Relaxed point defects in La6WO12 (R-3)

Each is one defect in a periodic cell, named by the atoms that it adds and removes. Nearby atoms may have rearranged, and its site needn't be the most stable one. Unless it was free, the lattice is the bulk crystal's, which may come from another functional.

Ca in place of one La atom (CaLa17O36W3, charge +1), loosely relaxed in r2SCAN:
57
Lattice="0 0 9.9351 5.1526 8.9246 0 -5.1526 8.9246 0" pbc="T T T"
La 0.789 3.686 0.164
La -2.394 6.355 0.195
La 1.56 7.839 0.162
O 2.136 5.641 0.729
O -0.789 7.963 0.724
O -1.39 4.234 0.758
O -3.967 10.162 0.992
O 3.609 9.308 1.103
O 0.533 16.319 1.077
O -1.02 10.701 2.187
O -0.458 13.447 2.24
O 1.721 11.537 2.323
O 0.791 3.887 2.628
O 1.462 7.74 2.638
O -2.09 6.199 2.681
La 2.404 5.544 3.127
La -0.762 8.207 3.137
La -1.509 4.088 3.212
La -3.293 10.79 3.253
W 0.077 11.91 3.312
La 2.849 9.349 3.54
La 0.853 15.588 3.487
O 3.802 7.228 4.028
O -2.938 8.606 4.02
O 0.515 10.322 4.337
O -1.546 12.228 4.362
O 1.144 13.118 4.364
O -0.265 1.842 4.477
O 0.88 1.866 5.489
O -1.139 4.783 5.585
O 1.58 5.602 5.562
O -0.505 7.532 5.56
O 2.904 9.247 5.904
O 0.767 15.798 5.903
La -2.727 8.361 6.433
La 3.565 7.102 6.46
W -0.02 5.947 6.623
Ca -1.005 2.221 6.702
La 0.77 9.655 6.78
La -2.51 12.381 6.759
La 1.546 13.724 6.806
O -1.558 10.235 7.187
O -0.889 13.886 7.289
O 2.08 11.574 7.369
O 0.463 4.437 7.714
O -1.655 6.36 7.667
O 1.082 7.186 7.675
O -3.578 8.545 8.838
O -0.507 1.561 8.889
O 4.026 7.712 8.911
O 0.729 9.879 9.203
O -2.209 12.224 9.19
O 1.335 13.611 9.237
La -1.613 10.017 9.683
La -0.867 14.147 9.736
La 2.354 11.484 9.779
W -0.001 17.844 9.917

Ca in place of one La atom (CaLa17O36W3, charge +3, atomic moments summing to 1.8 μB), loosely relaxed in r2SCAN:
57
Lattice="0 0 9.9351 5.1526 8.9246 0 -5.1526 8.9246 0" pbc="T T T"
La 1.54 7.793 0.082
W 0.033 17.602 0.076
La 0.855 3.801 0.189
La -2.355 6.294 0.172
O -1.378 4.185 0.691
O 2.182 5.63 0.735
O -0.809 7.958 0.684
O -4.249 10.208 0.836
O 3.504 9.299 0.903
O 0.506 16.256 1.197
O -1.139 10.672 2.241
O 1.583 11.538 2.17
O -0.514 13.476 2.3
O 0.787 3.933 2.644
O -2.198 6.233 2.611
O 1.395 7.691 2.552
La -1.594 4.071 3.125
La -0.837 8.197 3.119
La 2.375 5.582 3.186
La 2.747 9.416 3.237
W -0.002 11.885 3.298
La -3.532 10.797 3.4
La 0.803 15.539 3.577
O -3.031 8.598 4.013
O -0.78 1.926 4.182
O 3.722 7.418 4.181
O 0.595 10.302 4.305
O 1.132 13.073 4.345
O -1.569 12.183 4.379
O -1.073 4.887 5.49
O 1.651 5.631 5.593
O -0.498 7.609 5.564
O -3.87 10.722 5.815
O 0.785 15.769 5.951
Ca -0.731 2.703 6.402
La -2.805 8.494 6.409
La 3.589 7.056 6.544
W -0.006 6.017 6.591
La 0.719 9.636 6.749
La -2.443 12.375 6.767
La 1.578 13.725 6.758
O 2.216 11.517 7.16
O -1.399 10.191 7.253
O -0.851 13.935 7.272
O 3.706 9.634 7.407
O 1.176 7.287 7.594
O 0.464 4.463 7.676
O -1.564 6.35 7.674
O -0.614 1.229 8.404
O -3.6 8.454 8.901
O 4.076 7.499 8.997
O 0.727 9.896 9.144
O 1.378 13.548 9.142
O -2.183 12.21 9.187
La -1.579 10.021 9.73
La 2.367 11.451 9.679
La -0.82 14.04 9.798

Ca in place of one La atom (CaLa17O36W3, atomic moments summing to 0.9 μB), loosely relaxed in r2SCAN:
57
Lattice="0 0 9.9351 5.1526 8.9246 0 -5.1526 8.9246 0" pbc="T T T"
La 0.838 3.687 0.186
La -2.396 6.369 0.179
La 1.564 7.815 0.161
O -1.361 4.231 0.709
O 2.166 5.629 0.706
O -0.794 7.979 0.704
O 3.552 9.278 1.041
O -4.051 10.126 1.059
O 0.5 16.259 1.057
O 1.59 11.538 2.243
O -1.117 10.687 2.269
O -0.496 13.464 2.259
O 0.788 3.924 2.607
O -2.146 6.267 2.617
O 1.357 7.661 2.601
La 2.395 5.534 3.135
La -0.835 8.219 3.145
La -1.571 4.066 3.153
W 0.001 11.892 3.308
La 2.758 9.354 3.485
La -3.604 10.794 3.499
La 0.823 15.557 3.482
O -0.783 2.01 4.021
O 3.79 7.223 4.028
O -3.016 8.597 4.044
O 0.498 10.341 4.373
O -1.601 12.258 4.38
O 1.126 13.109 4.355
O -1.082 4.822 5.552
O 1.61 5.613 5.566
O -0.496 7.581 5.586
O 2.988 9.219 5.924
O -3.827 10.653 5.929
O 0.802 15.774 5.929
Ca -0.852 2.153 6.439
La 3.555 7.079 6.452
La -2.774 8.497 6.478
W -0.002 5.968 6.626
La 0.8 9.624 6.8
La -2.469 12.327 6.801
La 1.661 13.726 6.765
O -1.401 10.215 7.337
O 2.215 11.55 7.274
O -0.824 13.918 7.292
O 0.525 4.513 7.747
O -1.604 6.338 7.684
O 1.138 7.238 7.653
O -0.467 1.513 8.839
O 4.052 7.678 8.887
O -3.527 8.547 8.895
O 0.783 9.895 9.229
O -2.152 12.244 9.233
O 1.377 13.584 9.182
La 2.44 11.459 9.706
La -1.566 10.043 9.771
La -0.807 14.187 9.779
W 0.003 0.008 9.921

Ca in place of one La atom (CaLa17O36W3, charge +2, atomic moments summing to 0.9 μB), loosely relaxed in r2SCAN:
57
Lattice="0 0 9.9351 5.1526 8.9246 0 -5.1526 8.9246 0" pbc="T T T"
La 1.54 7.799 0.134
La 0.772 3.657 0.163
La -2.399 6.358 0.187
O -0.793 7.96 0.722
O -1.397 4.235 0.765
O 2.106 5.596 0.765
O -3.958 10.154 0.983
O 3.592 9.304 1.096
O 0.514 16.323 1.067
O -0.999 10.703 2.157
O -0.457 13.441 2.247
O 1.737 11.54 2.333
O 1.429 7.717 2.619
O 0.754 3.801 2.706
O -2.127 6.226 2.683
La 2.381 5.52 3.145
La -0.776 8.193 3.133
La -1.558 4.135 3.199
La -3.211 10.759 3.174
W 0.086 11.916 3.313
La 2.778 9.32 3.461
La 0.813 15.6 3.486
O 3.762 7.219 4.021
O -2.974 8.63 4.033
O 0.514 10.3 4.315
O -1.548 12.196 4.347
O 1.141 13.113 4.365
O -0.182 1.904 4.641
O 0.897 1.88 5.509
O -0.498 7.49 5.538
O -1.141 4.737 5.6
O 1.583 5.573 5.558
O 3.02 9.365 5.851
O 0.762 15.816 5.9
La 3.581 7.139 6.448
La -2.676 8.324 6.442
W -0.006 5.924 6.616
La 0.813 9.675 6.749
Ca -0.999 2.39 6.798
La -2.449 12.413 6.781
La 1.535 13.733 6.823
O -1.529 10.236 7.161
O -0.882 13.939 7.297
O 2.049 11.588 7.387
O 1.106 7.164 7.649
O 0.459 4.391 7.7
O -1.635 6.335 7.675
O -3.59 8.556 8.82
O -0.521 1.577 8.903
O 4.015 7.721 8.903
O 0.736 9.84 9.168
O -2.198 12.226 9.18
O 1.321 13.618 9.253
La -1.599 10.01 9.668
La 2.317 11.48 9.803
La -0.873 14.161 9.762
W 5.141 8.914 9.902

Ca in place of one La atom (CaLa47O96W8, charge -1), loosely relaxed in r2SCAN:
152
Lattice="10.3052 -5.9497 -6.6234 -10.3052 -5.9497 -6.6234 0 11.8994 -6.6234" pbc="T T T"
W 5.139 2.975 -16.552
La 0.834 -2.286 -16.373
La -2.396 0.422 -16.359
La 1.511 1.861 -16.328
O -1.357 -1.718 -15.866
O 2.155 -0.331 -15.852
O -0.816 2.016 -15.871
O 1.112 -4.743 -15.5
O -4.676 1.417 -15.494
O 3.548 3.328 -15.489
O -3.557 -3.336 -14.304
O 4.656 -1.405 -14.3
O -1.086 4.806 -14.299
O 0.791 -2.038 -13.953
O -2.19 0.269 -13.972
O 1.323 1.704 -13.933
Ca -0.876 2.142 -13.463
La -1.566 -1.864 -13.424
La 2.35 -0.384 -13.418
W -5.152 -2.975 -13.244
W 10.301 5.946 -13.239
La 1.568 -4.083 -13.058
La -4.295 0.713 -13.07
La 5.965 0.693 -13.07
La -7.539 3.398 -13.074
La 2.671 3.402 -13.061
La -3.531 4.801 -13.075
La 6.686 4.827 -13.065
La 0.813 -8.247 -13.048
La -2.385 -5.533 -13.045
O -2.953 2.634 -12.558
O -1.371 -7.661 -12.523
O 2.145 -6.285 -12.54
O -0.784 -3.933 -12.532
O -6.514 1.276 -12.538
O 3.779 1.287 -12.539
O 7.307 2.641 -12.543
O -5.936 4.998 -12.544
O 4.333 4.996 -12.544
O 1.094 -10.698 -12.18
O -4.661 -4.541 -12.185
O 3.557 -2.623 -12.185
O -4.05 -1.771 -12.184
O 6.266 -1.764 -12.189
O -9.813 4.377 -12.189
O -1.612 6.346 -12.181
O 8.696 6.294 -12.195
O 0.516 4.51 -12.112
O -3.563 -9.283 -10.992
O 4.651 -7.357 -10.987
O -1.11 -1.222 -10.988
O -8.699 -0.361 -10.986
O 1.624 -0.365 -10.979
O -0.465 1.53 -11.02
O 9.815 1.556 -10.993
O -6.256 7.717 -10.994
O 4.045 7.718 -10.994
O 0.789 -7.977 -10.626
O -2.153 -5.626 -10.625
O 1.368 -4.25 -10.635
O 5.942 0.942 -10.643
O -4.351 0.95 -10.636
O -7.303 3.308 -10.64
O 2.985 3.302 -10.628
O -3.782 4.669 -10.649
O 6.502 4.662 -10.641
La -2.72 2.547 -10.172
La -1.56 -7.828 -10.07
La 2.391 -6.376 -10.106
La -0.822 -3.66 -10.092
La -6.703 1.12 -10.116
La 3.585 1.115 -10.115
La 7.548 2.55 -10.116
La -5.979 5.262 -10.117
La 4.315 5.254 -10.124
W -0.001 0.015 -9.953
W -10.302 -0.003 -9.931
La 5.975 -5.257 -9.75
La 2.753 -2.539 -9.75
La -3.579 -1.115 -9.752
La -2.401 6.373 -9.76
La 1.558 7.813 -9.78
La -4.318 -5.263 -9.746
La -7.543 -2.552 -9.747
La 6.715 -1.112 -9.749
La 0.829 3.673 -9.746
O -6.515 -4.675 -9.223
O 3.787 -4.676 -9.226
O -3.003 -3.303 -9.228
O 7.305 -3.303 -9.224
O -5.943 -0.942 -9.228
O 4.369 -0.94 -9.226
O -1.364 4.252 -9.226
O 2.155 5.623 -9.225
O -0.793 7.977 -9.233
O -4.041 -7.717 -8.878
O 6.255 -7.712 -8.874
O -9.812 -1.567 -8.872
O 0.502 -1.576 -8.886
O -1.599 0.36 -8.884
O 8.708 0.352 -8.873
O 1.102 1.208 -8.869
O -4.662 7.358 -8.876
O 3.54 9.285 -8.884
O -8.702 -6.305 -7.674
O 1.603 -6.291 -7.676
O 9.808 -4.39 -7.681
O -0.497 -4.329 -7.66
O -6.265 1.763 -7.679
O 4.038 1.763 -7.674
O -3.559 2.623 -7.687
O 4.656 4.531 -7.684
O -1.108 10.683 -7.682
O -4.351 -5.02 -7.326
O 5.941 -5.008 -7.323
O -7.313 -2.647 -7.319
O 3.007 -2.634 -7.327
O -3.795 -1.267 -7.328
O 6.522 -1.275 -7.322
O 0.79 3.928 -7.32
O -2.163 6.28 -7.327
O 1.362 7.651 -7.332
La -6.701 -4.84 -6.798
La 3.566 -4.835 -6.797
La -2.756 -3.406 -6.795
La 7.545 -3.407 -6.792
La -5.986 -0.69 -6.798
La 4.324 -0.689 -6.799
La -1.576 4.088 -6.808
La 2.401 5.532 -6.801
La -0.829 8.235 -6.806
W -0.005 -5.937 -6.614
W -5.153 2.981 -6.629
La 0.82 -2.283 -6.46
La -2.397 0.427 -6.445
La 1.566 1.863 -6.441
O -1.373 -1.689 -5.91
O 2.162 -0.319 -5.91
O -0.793 2.033 -5.917
O 1.134 -4.667 -5.587
O -4.658 1.41 -5.567
O 3.549 3.33 -5.561
O -3.558 -3.323 -4.361
O 4.658 -1.405 -4.365
O -1.107 4.735 -4.364
O 0.782 -2.016 -4.006
O -2.16 0.336 -4.013
O 1.362 1.706 -4.012
La -1.568 -1.858 -3.49
La 2.393 -0.427 -3.487
La -0.832 2.283 -3.489
W 5.149 -2.977 -3.313
